Relaxed structures from a DFT study of Ga on Mo's site at the 1/2⟨111⟩ screw dislocation in Mo (Im-3m)

They can include metastable forms and reference structures, such as a clean host or a free molecule. Learned potentials proposed many of the starting structures, and made any amorphous part.

The defect in the dipole's cell (GaMo692), relaxed in PBEsol with the first 510 atoms held:
693
Lattice="26.8772 -24.396 1.3538 26.8772 24.396 -1.3538 0 0 8.1315" pbc="T T T"
Mo 27.551 21.079 -1.038
Mo 14.741 12.197 -0.55
Mo 18.612 9.994 -0.378
Mo 18.611 14.401 -0.379
Mo 18.619 5.584 -0.28
Mo 22.465 7.778 -0.258
Mo 26.304 9.98 -0.275
Mo 22.466 12.197 -0.3
Mo 26.304 14.414 -0.275
Mo 22.464 16.616 -0.258
Mo 30.125 16.645 -0.294
Mo 30.104 3.303 -0.164
Mo 26.291 5.543 -0.197
Mo 26.291 18.851 -0.195
Mo 30.104 21.093 -0.162
Mo 18.591 1.157 -0.052
Mo 9.552 3.385 -0.087
Mo 22.445 3.35 -0.132
Mo 26.25 1.105 -0.048
Mo 26.25 23.29 -0.046
Mo 9.573 7.785 0.066
Mo 33.864 -3.379 0.217
Mo 18.54 -3.298 0.217
Mo 37.721 -1.165 0.218
Mo 14.756 -1.093 0.219
Mo 46.767 -3.369 0.291
Mo 13.46 5.582 0.335
Mo 13.452 9.99 0.295
Mo 42.921 -1.168 0.367
Mo 4.481 -1.073 0.375
Mo 50.574 -1.123 0.409
Mo 46.715 1.072 0.525
Mo 8.275 1.167 0.533
Mo 17.328 7.789 0.514
Mo 17.321 12.197 0.467
Mo 37.745 -9.991 0.606
Mo 37.737 -5.582 0.565
Mo 4.43 3.369 0.609
Mo 21.183 9.991 0.593
Mo 25.027 12.197 0.622
Mo 21.183 14.403 0.593
Mo 28.854 14.42 0.602
Mo 13.476 1.164 0.683
Mo 17.332 3.379 0.684
Mo 28.844 5.531 0.683
Mo 21.181 5.573 0.682
Mo 25.023 7.767 0.661
Mo 25.022 16.627 0.661
Mo 21.18 18.821 0.681
Mo 28.843 18.864 0.685
Mo 41.624 -7.786 0.834
Mo 10.882 -3.336 0.824
Mo 28.804 1.088 0.845
Mo 24.998 3.333 0.777
Mo 8.274 5.585 0.841
Mo 24.997 21.062 0.779
Mo 24.946 -1.106 0.948
Mo 21.143 1.14 0.86
Mo 28.752 -3.35 1.032
Mo 41.644 -3.385 0.987
Mo 32.605 -1.158 0.952
Mo 17.288 -1.068 1.019
Mo 24.905 -18.852 1.096
Mo 45.495 -5.585 1.072
Mo 24.905 -5.544 1.097
Mo 21.092 -3.304 1.065
Mo 12.16 3.405 1.129
Mo 12.16 7.783 1.13
Mo 32.578 -18.811 1.182
Mo 28.732 -16.617 1.158
Mo 24.893 -14.415 1.175
Mo 28.731 -12.198 1.2
Mo 24.893 -9.98 1.175
Mo 21.071 -7.75 1.196
Mo 28.732 -7.779 1.159
Mo 32.578 -5.584 1.18
Mo 49.321 -3.351 1.222
Mo 7.031 -1.067 1.238
Mo 32.585 -14.402 1.279
Mo 32.585 -9.994 1.279
Mo 36.428 -3.385 1.264
Mo 45.468 -1.158 1.301
Mo 16.033 9.992 1.327
Mo 16.033 14.403 1.326
Mo 36.455 -12.198 1.45
Mo 36.449 -7.785 1.418
Mo 13.438 -3.337 1.432
Mo 3.176 1.141 1.397
Mo 49.269 1.088 1.41
Mo 16.046 5.584 1.418
Mo 19.9 7.787 1.502
Mo 23.747 9.985 1.53
Mo 19.897 12.197 1.456
Mo 27.58 12.197 1.513
Mo 23.747 14.409 1.53
Mo 19.899 16.607 1.502
Mo 31.394 18.871 1.538
Mo 40.328 -9.991 1.648
Mo 10.846 1.166 1.581
Mo 6.988 3.379 1.576
Mo 19.891 3.368 1.649
Mo 23.737 5.558 1.61
Mo 27.576 7.757 1.552
Mo 27.576 16.637 1.553
Mo 23.736 18.836 1.611
Mo 40.336 -5.583 1.687
Mo 31.358 1.073 1.729
Mo 16.045 1.166 1.726
Mo 27.551 3.316 1.671
Mo 27.551 21.079 1.672
Mo 27.5 -23.273 1.845
Mo 27.5 -1.123 1.845
Mo 23.697 1.122 1.766
Mo 23.645 -21.079 1.938
Mo 44.204 -7.79 1.866
Mo 23.645 -3.317 1.94
Mo 35.151 -1.167 1.885
Mo 19.838 -1.074 1.882
Mo 10.861 5.582 1.923
Mo 27.46 -18.837 2
Mo 27.46 -5.559 2.001
Mo 31.305 -3.369 1.962
Mo 44.208 -3.379 2.035
Mo 5.78 -3.297 2.04
Mo 40.35 -1.167 2.029
Mo 9.564 -1.092 2.039
Mo 23.621 -16.638 2.058
Mo 31.297 -16.608 2.109
Mo 27.449 -14.409 2.081
Mo 23.616 -12.198 2.098
Mo 27.449 -9.986 2.081
Mo 23.62 -7.758 2.059
Mo 31.297 -7.788 2.109
Mo 19.802 -5.525 2.075
Mo 15.989 -3.308 2.129
Mo 31.3 -12.198 2.155
Mo 35.15 -5.585 2.193
Mo 1.927 -1.089 2.201
Mo 48.02 -1.142 2.214
Mo 14.747 7.785 2.193
Mo 14.741 12.197 2.161
Mo 35.164 -14.403 2.285
Mo 35.163 -9.993 2.284
Mo 51.823 1.105 2.303
Mo 5.729 1.157 2.31
Mo 14.768 3.384 2.347
Mo 18.612 9.994 2.332
Mo 18.611 14.401 2.332
Mo 47.969 3.303 2.419
Mo 18.619 5.584 2.431
Mo 26.304 9.98 2.436
Mo 22.466 12.197 2.411
Mo 26.304 14.414 2.436
Mo 30.125 16.645 2.417
Mo 39.037 -12.198 2.483
Mo 39.036 -7.784 2.481
Mo 39.037 -3.406 2.482
Mo 12.159 -1.109 2.486
Mo 30.104 3.303 2.546
Mo 26.291 5.543 2.514
Mo 22.465 7.778 2.452
Mo 22.464 16.616 2.452
Mo 26.291 18.851 2.515
Mo 30.104 21.093 2.549
Mo 9.552 3.385 2.624
Mo 22.445 3.35 2.579
Mo 26.25 1.105 2.663
Mo 18.591 1.157 2.659
Mo 26.25 23.29 2.665
Mo 26.199 -21.062 2.832
Mo 42.922 -5.586 2.769
Mo 8.331 -3.307 2.838
Mo 26.198 -3.333 2.834
Mo 22.392 -1.089 2.766
Mo 30.053 -1.141 2.751
Mo 9.573 7.785 2.777
Mo 22.353 -18.865 2.926
Mo 30.016 -18.822 2.929
Mo 26.174 -16.628 2.949
Mo 26.174 -7.768 2.95
Mo 30.016 -5.574 2.929
Mo 22.352 -5.531 2.928
Mo 33.864 -3.379 2.928
Mo 18.54 -3.298 2.928
Mo 37.721 -1.165 2.929
Mo 14.756 -1.093 2.93
Mo 30.013 -14.404 3.018
Mo 26.17 -12.198 2.989
Mo 22.342 -9.975 3.01
Mo 30.013 -9.992 3.018
Mo 46.767 -3.369 3.001
Mo 13.46 5.582 3.046
Mo 13.452 9.99 3.005
Mo 33.869 -16.606 3.099
Mo 33.875 -12.198 3.144
Mo 33.869 -7.79 3.097
Mo 42.921 -1.168 3.078
Mo 4.481 -1.073 3.086
Mo 50.574 -1.123 3.12
Mo 46.715 1.072 3.236
Mo 8.275 1.167 3.243
Mo 17.328 7.789 3.224
Mo 17.321 12.197 3.178
Mo 37.745 -14.406 3.317
Mo 37.745 -9.991 3.316
Mo 37.737 -5.582 3.276
Mo 4.43 3.369 3.32
Mo 21.183 9.991 3.303
Mo 25.027 12.197 3.332
Mo 21.183 14.403 3.303
Mo 28.854 14.42 3.313
Mo 13.476 1.164 3.394
Mo 17.332 3.379 3.394
Mo 28.844 5.531 3.393
Mo 21.181 5.573 3.393
Mo 25.023 7.767 3.371
Mo 25.022 16.627 3.372
Mo 21.18 18.821 3.392
Mo 28.844 18.864 3.396
Mo 41.624 -7.786 3.545
Mo 10.882 -3.336 3.535
Mo 24.998 3.333 3.488
Mo 24.997 21.062 3.489
Mo 21.143 1.14 3.571
Mo 28.804 1.088 3.556
Mo 8.274 5.585 3.552
Mo 28.753 -21.045 3.743
Mo 28.752 -3.35 3.743
Mo 41.644 -3.385 3.697
Mo 32.605 -1.158 3.663
Mo 17.288 -1.068 3.73
Mo 24.946 -1.106 3.658
Mo 24.905 -18.852 3.806
Mo 45.495 -5.585 3.782
Mo 24.905 -5.544 3.808
Mo 21.092 -3.304 3.775
Mo 12.16 3.405 3.839
Mo 12.16 7.783 3.84
Mo 32.578 -18.811 3.893
Mo 28.732 -16.617 3.869
Mo 24.893 -14.415 3.885
Mo 28.731 -12.198 3.911
Mo 24.893 -9.98 3.886
Mo 21.071 -7.75 3.906
Mo 28.732 -7.779 3.869
Mo 32.578 -5.584 3.891
Mo 49.321 -3.351 3.932
Mo 7.031 -1.067 3.949
Mo 32.585 -14.402 3.989
Mo 32.585 -9.994 3.989
Mo 36.429 -3.385 3.975
Mo 45.468 -1.158 4.011
Mo 16.033 9.992 4.037
Mo 16.033 14.403 4.036
Mo 36.449 -7.785 4.129
Mo 13.438 -3.337 4.143
Mo 3.176 1.141 4.108
Mo 49.269 1.088 4.12
Mo 16.046 5.584 4.129
Mo 36.455 -12.198 4.161
Mo 19.9 7.787 4.213
Mo 23.747 9.985 4.24
Mo 19.897 12.197 4.166
Mo 27.58 12.197 4.223
Mo 23.747 14.409 4.24
Mo 19.899 16.607 4.212
Mo 31.394 18.871 4.248
Mo 10.846 1.166 4.292
Mo 6.988 3.379 4.286
Mo 23.737 5.558 4.321
Mo 27.576 7.757 4.262
Mo 27.576 16.637 4.264
Mo 23.736 18.836 4.321
Mo 40.328 -9.991 4.359
Mo 40.336 -5.583 4.398
Mo 31.358 1.073 4.439
Mo 16.045 1.166 4.437
Mo 27.551 3.316 4.381
Mo 19.891 3.368 4.359
Mo 27.551 21.079 4.383
Mo 23.697 1.122 4.476
Mo 27.5 -23.273 4.556
Mo 23.645 -21.079 4.649
Mo 44.204 -7.79 4.576
Mo 35.151 -1.167 4.596
Mo 19.838 -1.074 4.593
Mo 27.5 -1.123 4.556
Mo 10.861 5.582 4.634
Mo 27.46 -18.837 4.71
Mo 27.46 -5.559 4.711
Mo 31.305 -3.369 4.673
Mo 44.209 -3.379 4.746
Mo 23.645 -3.317 4.651
Mo 40.351 -1.167 4.739
Mo 9.564 -1.092 4.749
Mo 23.621 -16.638 4.768
Mo 31.297 -16.608 4.82
Mo 27.449 -14.409 4.792
Mo 23.616 -12.198 4.809
Mo 27.449 -9.986 4.792
Mo 23.62 -7.758 4.77
Mo 31.297 -7.788 4.819
Mo 19.802 -5.525 4.785
Mo 5.78 -3.298 4.751
Mo 15.989 -3.308 4.839
Mo 31.3 -12.198 4.865
Mo 35.15 -5.585 4.903
Mo 1.927 -1.089 4.911
Mo 48.02 -1.142 4.924
Mo 14.747 7.785 4.903
Mo 14.741 12.197 4.871
Mo 35.164 -14.403 4.996
Mo 35.163 -9.993 4.995
Mo 51.823 1.105 5.013
Mo 5.729 1.157 5.021
Mo 18.612 9.994 5.043
Mo 18.611 14.401 5.042
Mo 47.969 3.303 5.129
Mo 14.768 3.384 5.058
Mo 18.619 5.584 5.141
Mo 26.304 9.98 5.146
Mo 22.466 12.197 5.121
Mo 26.304 14.414 5.146
Mo 30.125 16.645 5.127
Mo 39.037 -12.198 5.193
Mo 39.036 -7.784 5.192
Mo 39.037 -3.406 5.193
Mo 12.159 -1.109 5.196
Mo 26.291 5.543 5.224
Mo 22.465 7.778 5.163
Mo 22.464 16.616 5.163
Mo 26.291 18.851 5.226
Mo 30.104 3.303 5.257
Mo 9.552 3.385 5.334
Mo 22.445 3.35 5.289
Mo 30.104 21.093 5.259
Mo 26.25 1.105 5.373
Mo 18.591 1.157 5.369
Mo 26.25 23.29 5.375
Mo 26.199 -21.062 5.543
Mo 42.922 -5.586 5.48
Mo 8.331 -3.307 5.549
Mo 26.198 -3.333 5.544
Mo 22.392 -1.089 5.476
Mo 30.053 -1.141 5.462
Mo 9.573 7.785 5.487
Mo 22.353 -18.865 5.636
Mo 30.016 -18.822 5.64
Mo 30.016 -5.574 5.639
Mo 22.352 -5.531 5.639
Mo 33.864 -3.379 5.638
Mo 18.54 -3.298 5.638
Mo 37.721 -1.164 5.639
Mo 14.756 -1.093 5.64
Mo 26.174 -16.628 5.66
Mo 30.013 -14.404 5.729
Mo 26.17 -12.198 5.7
Mo 22.342 -9.975 5.72
Mo 30.013 -9.992 5.729
Mo 26.174 -7.768 5.661
Mo 46.767 -3.369 5.712
Mo 13.452 9.99 5.716
Mo 33.869 -16.606 5.809
Mo 33.869 -7.79 5.808
Mo 42.921 -1.168 5.788
Mo 4.481 -1.073 5.796
Mo 50.574 -1.123 5.83
Mo 13.46 5.582 5.756
Mo 33.875 -12.198 5.854
Mo 46.715 1.072 5.946
Mo 17.328 7.789 5.935
Mo 17.321 12.197 5.888
Mo 37.745 -14.406 6.027
Mo 37.745 -9.991 6.027
Mo 37.737 -5.582 5.986
Mo 8.275 1.167 5.954
Mo 4.43 3.369 6.03
Mo 21.183 9.991 6.014
Mo 25.027 12.197 6.043
Mo 21.183 14.403 6.014
Mo 28.854 14.42 6.024
Mo 13.476 1.164 6.105
Mo 17.332 3.379 6.105
Mo 28.844 5.531 6.104
Mo 21.181 5.573 6.103
Mo 25.023 7.767 6.082
Mo 25.022 16.627 6.083
Mo 21.18 18.821 6.103
Mo 28.844 18.864 6.107
Mo 10.882 -3.336 6.245
Mo 24.998 3.333 6.198
Mo 24.997 21.062 6.2
Mo 41.624 -7.786 6.255
Mo 21.143 1.14 6.281
Mo 28.804 1.088 6.266
Mo 8.274 5.585 6.262
Mo 41.644 -3.385 6.408
Mo 32.605 -1.158 6.374
Mo 17.288 -1.068 6.44
Mo 24.946 -1.106 6.369
Mo 28.753 -21.045 6.454
Mo 24.905 -18.852 6.517
Mo 45.495 -5.585 6.493
Mo 24.905 -5.544 6.518
Mo 28.752 -3.35 6.453
Mo 21.092 -3.304 6.486
Mo 32.578 -18.811 6.603
Mo 28.732 -16.617 6.579
Mo 24.893 -14.415 6.596
Mo 28.731 -12.198 6.621
Mo 24.893 -9.98 6.596
Mo 21.071 -7.75 6.617
Mo 28.732 -7.779 6.58
Mo 32.578 -5.584 6.601
Mo 49.321 -3.351 6.643
Mo 12.16 3.405 6.55
Mo 12.16 7.783 6.551
Mo 32.585 -14.402 6.7
Mo 32.585 -9.994 6.7
Mo 36.428 -3.385 6.685
Mo 45.468 -1.158 6.722
Mo 7.031 -1.067 6.659
Mo 16.033 9.992 6.748
Mo 16.033 14.403 6.747
Mo 36.449 -7.785 6.839
Mo 3.176 1.141 6.819
Mo 49.269 1.088 6.83
Mo 16.046 5.584 6.839
Mo 36.455 -12.198 6.871
Mo 13.438 -3.337 6.854
Mo 19.9 7.787 6.924
Mo 19.897 12.197 6.877
Mo 27.58 12.197 6.934
Mo 19.899 16.607 6.923
Mo 10.846 1.166 7.003
Mo 6.988 3.379 6.997
Mo 23.737 5.558 7.032
Mo 27.576 7.757 6.973
Mo 23.747 9.985 6.951
Mo 23.747 14.409 6.951
Mo 27.576 16.637 6.974
Mo 23.736 18.836 7.032
Mo 31.394 18.871 6.959
Mo 40.328 -9.991 7.069
Mo 40.336 -5.583 7.108
Mo 31.358 1.073 7.149
Mo 16.045 1.166 7.148
Mo 27.551 3.316 7.092
Mo 19.891 3.368 7.07
Mo 23.697 1.122 7.187
Mo 27.5 -23.273 7.266
Mo 44.204 -7.79 7.287
Mo 35.152 -1.167 7.306
Mo 19.838 -1.074 7.304
Mo 27.5 -1.123 7.266
Mo 10.861 5.582 7.345
Mo 23.645 -21.079 7.359
Mo 27.46 -18.837 7.421
Mo 27.46 -5.559 7.421
Mo 31.305 -3.369 7.383
Mo 23.645 -3.317 7.361
Mo 40.351 -1.167 7.449
Mo 23.621 -16.638 7.479
Mo 31.297 -16.608 7.53
Mo 27.449 -14.409 7.502
Mo 23.616 -12.198 7.519
Mo 27.449 -9.986 7.502
Mo 23.62 -7.758 7.48
Mo 31.297 -7.788 7.529
Mo 19.802 -5.525 7.496
Mo 44.209 -3.379 7.457
Mo 5.78 -3.297 7.462
Mo 15.989 -3.308 7.55
Mo 9.564 -1.092 7.46
Mo 31.3 -12.198 7.575
Mo 35.15 -5.585 7.614
Mo 1.927 -1.089 7.622
Mo 48.02 -1.142 7.634
Mo 14.747 7.785 7.614
Mo 35.164 -14.403 7.705
Mo 35.163 -9.993 7.705
Mo 51.823 1.105 7.724
Mo 5.729 1.157 7.732
Mo 47.969 3.303 7.84
Mo 14.768 3.384 7.769
Mo 39.037 -12.198 7.903
Mo 39.036 -7.784 7.902
Mo 39.037 -3.406 7.904
Mo 12.159 -1.109 7.907
Mo 42.922 -5.586 8.191
Mo 22.392 -1.089 8.187
Mo 30.053 -1.141 8.172
Mo 26.199 -21.062 8.253
Mo 22.353 -18.865 8.346
Mo 30.016 -5.574 8.349
Mo 22.352 -5.531 8.349
Mo 8.33 -3.307 8.26
Mo 26.198 -3.333 8.254
Mo 30.016 -18.822 8.35
Mo 26.174 -16.628 8.37
Mo 30.013 -14.404 8.439
Mo 26.17 -12.198 8.41
Mo 22.342 -9.975 8.43
Mo 30.013 -9.992 8.439
Mo 26.174 -7.768 8.371
Mo 33.869 -16.606 8.519
Mo 33.869 -7.79 8.518
Mo 33.875 -12.198 8.564
Mo 37.745 -14.406 8.737
Mo 28.753 -21.045 9.164
Mo 37.74 12.211 -0.598
Mo 33.937 9.976 -0.435
Mo 33.945 14.418 -0.441
Mo 30.125 7.75 -0.294
Mo 30.127 12.197 -0.335
Mo 44.128 5.528 -0.098
Mo 40.314 3.34 0.076
Mo 40.287 7.81 0.123
Mo 40.289 12.158 0.138
Mo 36.489 5.547 0.412
Mo 36.495 9.982 0.352
Mo 36.489 14.411 0.352
Mo 14.706 -5.546 0.491
Mo 32.67 7.75 0.542
Mo 32.671 12.197 0.5
Mo 32.672 16.646 0.54
Mo 28.854 9.975 0.603
Mo 36.441 1.091 0.685
Mo 32.658 3.297 0.685
Mo 46.679 5.525 0.718
Mo 10.887 -7.776 0.75
Mo 42.864 3.309 0.771
Mo 42.854 7.757 0.915
Mo 7.065 -5.526 0.998
Mo 39.036 1.111 1.126
Mo 39.036 5.559 1.129
Mo 21.073 -16.646 1.192
Mo 21.07 -12.197 1.236
Mo 39.025 9.986 1.158
Mo 17.257 -14.42 1.339
Mo 17.251 -9.978 1.343
Mo 17.252 -5.529 1.258
Mo 35.21 7.757 1.347
Mo 35.209 12.198 1.314
Mo 35.217 16.639 1.341
Mo 13.432 -7.775 1.506
Mo 35.208 3.307 1.488
Mo 31.396 5.524 1.539
Mo 31.398 9.973 1.451
Mo 31.402 14.422 1.452
Mo 41.632 1.09 1.568
Mo 45.418 3.296 1.568
Mo 9.613 -5.545 1.764
Mo 41.575 5.559 1.838
Mo 41.591 9.981 1.899
Mo 37.758 7.769 2.117
Mo 37.758 12.199 2.103
Mo 19.803 -14.423 2.162
Mo 19.795 -9.974 2.162
Mo 37.758 3.342 2.177
Mo 15.979 -12.198 2.303
Mo 15.978 -7.761 2.275
Mo 33.951 9.976 2.27
Mo 33.949 14.418 2.268
Mo 44.164 1.068 2.372
Mo 33.948 5.528 2.353
Mo 30.123 7.748 2.415
Mo 30.125 12.2 2.374
Mo 12.16 -9.99 2.484
Mo 12.16 -5.558 2.484
Mo 33.909 1.068 2.593
Mo 44.126 5.528 2.613
Mo 40.316 3.341 2.787
Mo 40.316 7.768 2.85
Mo 22.342 -14.42 3.007
Mo 18.525 -16.645 3.066
Mo 18.524 -12.2 3.11
Mo 18.526 -7.75 3.071
Mo 36.499 5.559 3.129
Mo 36.483 9.982 3.069
Mo 36.497 14.399 3.07
Mo 14.706 -5.544 3.2
Mo 32.673 12.195 3.212
Mo 14.699 -9.997 3.253
Mo 32.672 7.751 3.254
Mo 28.855 9.975 3.314
Mo 32.67 16.647 3.252
Mo 36.442 1.09 3.397
Mo 32.656 3.297 3.397
Mo 46.679 5.525 3.427
Mo 10.886 -7.776 3.458
Mo 42.865 3.307 3.478
Mo 42.864 7.757 3.62
Mo 7.068 -5.529 3.707
Mo 39.04 1.111 3.832
Mo 39.036 5.559 3.838
Mo 39.05 9.985 3.811
Mo 21.074 -16.648 3.904
Mo 21.071 -12.196 3.948
Mo 17.252 -5.53 3.97
Mo 35.217 12.198 4.019
Mo 35.219 16.636 4.048
Mo 17.246 -14.42 4.051
Mo 17.248 -9.978 4.055
Mo 35.22 7.757 4.052
Mo 13.438 -12.197 4.22
Mo 13.434 -7.776 4.218
Mo 35.21 3.309 4.194
Mo 31.396 5.525 4.248
Mo 31.394 9.973 4.159
Mo 31.402 14.421 4.161
Mo 41.633 1.091 4.28
Mo 45.416 3.297 4.279
Mo 9.614 -5.543 4.476
Mo 41.584 5.547 4.555
Mo 41.579 9.981 4.616
Mo 37.787 7.811 4.844
Mo 37.784 12.158 4.83
Mo 19.798 -14.422 4.87
Mo 19.795 -9.973 4.871
Mo 37.76 3.341 4.889
Mo 15.987 -12.199 5.009
Mo 15.979 -7.758 4.982
Mo 33.94 9.976 4.983
Mo 33.946 14.418 4.98
Mo 44.166 1.065 5.081
Mo 33.946 5.528 5.064
Mo 30.124 7.749 5.127
Mo 30.126 12.198 5.086
Mo 12.16 -9.99 5.192
Mo 12.161 -5.559 5.192
Mo 33.909 1.068 5.304
Mo 44.13 5.528 5.322
Mo 40.315 3.341 5.496
Mo 40.335 7.757 5.549
Mo 22.343 -14.42 5.718
Mo 18.527 -16.646 5.778
Mo 18.526 -12.198 5.822
Mo 18.524 -7.75 5.783
Mo 36.491 5.547 5.831
Mo 36.458 9.982 5.775
Mo 36.49 14.411 5.771
Mo 14.707 -5.545 5.913
Mo 32.673 12.196 5.919
Mo 14.707 -9.986 5.97
Mo 32.672 7.751 5.961
Mo 28.851 9.975 6.024
Mo 32.672 16.646 5.962
Mo 36.441 1.093 6.106
Mo 32.657 3.297 6.106
Mo 46.68 5.524 6.138
Mo 10.887 -7.774 6.171
Mo 42.863 3.31 6.192
Mo 42.864 7.757 6.335
Mo 7.067 -5.529 6.419
Mo 39.038 1.111 6.544
Mo 39.036 5.557 6.549
Mo 21.072 -16.646 6.614
Ga 39.037 9.98 6.55
Mo 21.069 -12.198 6.657
Mo 17.254 -5.526 6.679
Mo 35.209 12.199 6.731
Mo 17.26 -14.42 6.757
Mo 17.251 -9.978 6.764
Mo 35.209 7.757 6.764
Mo 35.22 16.634 6.759
Mo 13.456 -12.185 6.92
Mo 13.432 -7.776 6.927
Mo 35.21 3.311 6.905
Mo 31.4 9.973 6.87
Mo 31.401 14.422 6.872
Mo 41.632 1.092 6.99
Mo 45.416 3.297 6.99
Mo 31.395 5.525 6.959
Mo 9.614 -5.545 7.186
Mo 41.583 5.546 7.267
Mo 41.616 9.982 7.325
Mo 37.74 7.757 7.549
Mo 19.796 -14.423 7.582
Mo 19.796 -9.974 7.582
Mo 37.76 3.341 7.6
Mo 15.988 -12.197 7.722
Mo 15.977 -7.763 7.695
Mo 44.164 1.068 7.792
Mo 33.944 5.528 7.776
Mo 12.159 -9.99 7.904
Mo 12.16 -5.558 7.904
Mo 33.908 1.065 8.015
Mo 22.346 -14.42 8.428
Mo 18.524 -16.645 8.491
Mo 18.524 -12.2 8.535
Mo 18.524 -7.751 8.493
Mo 14.706 -9.986 8.683
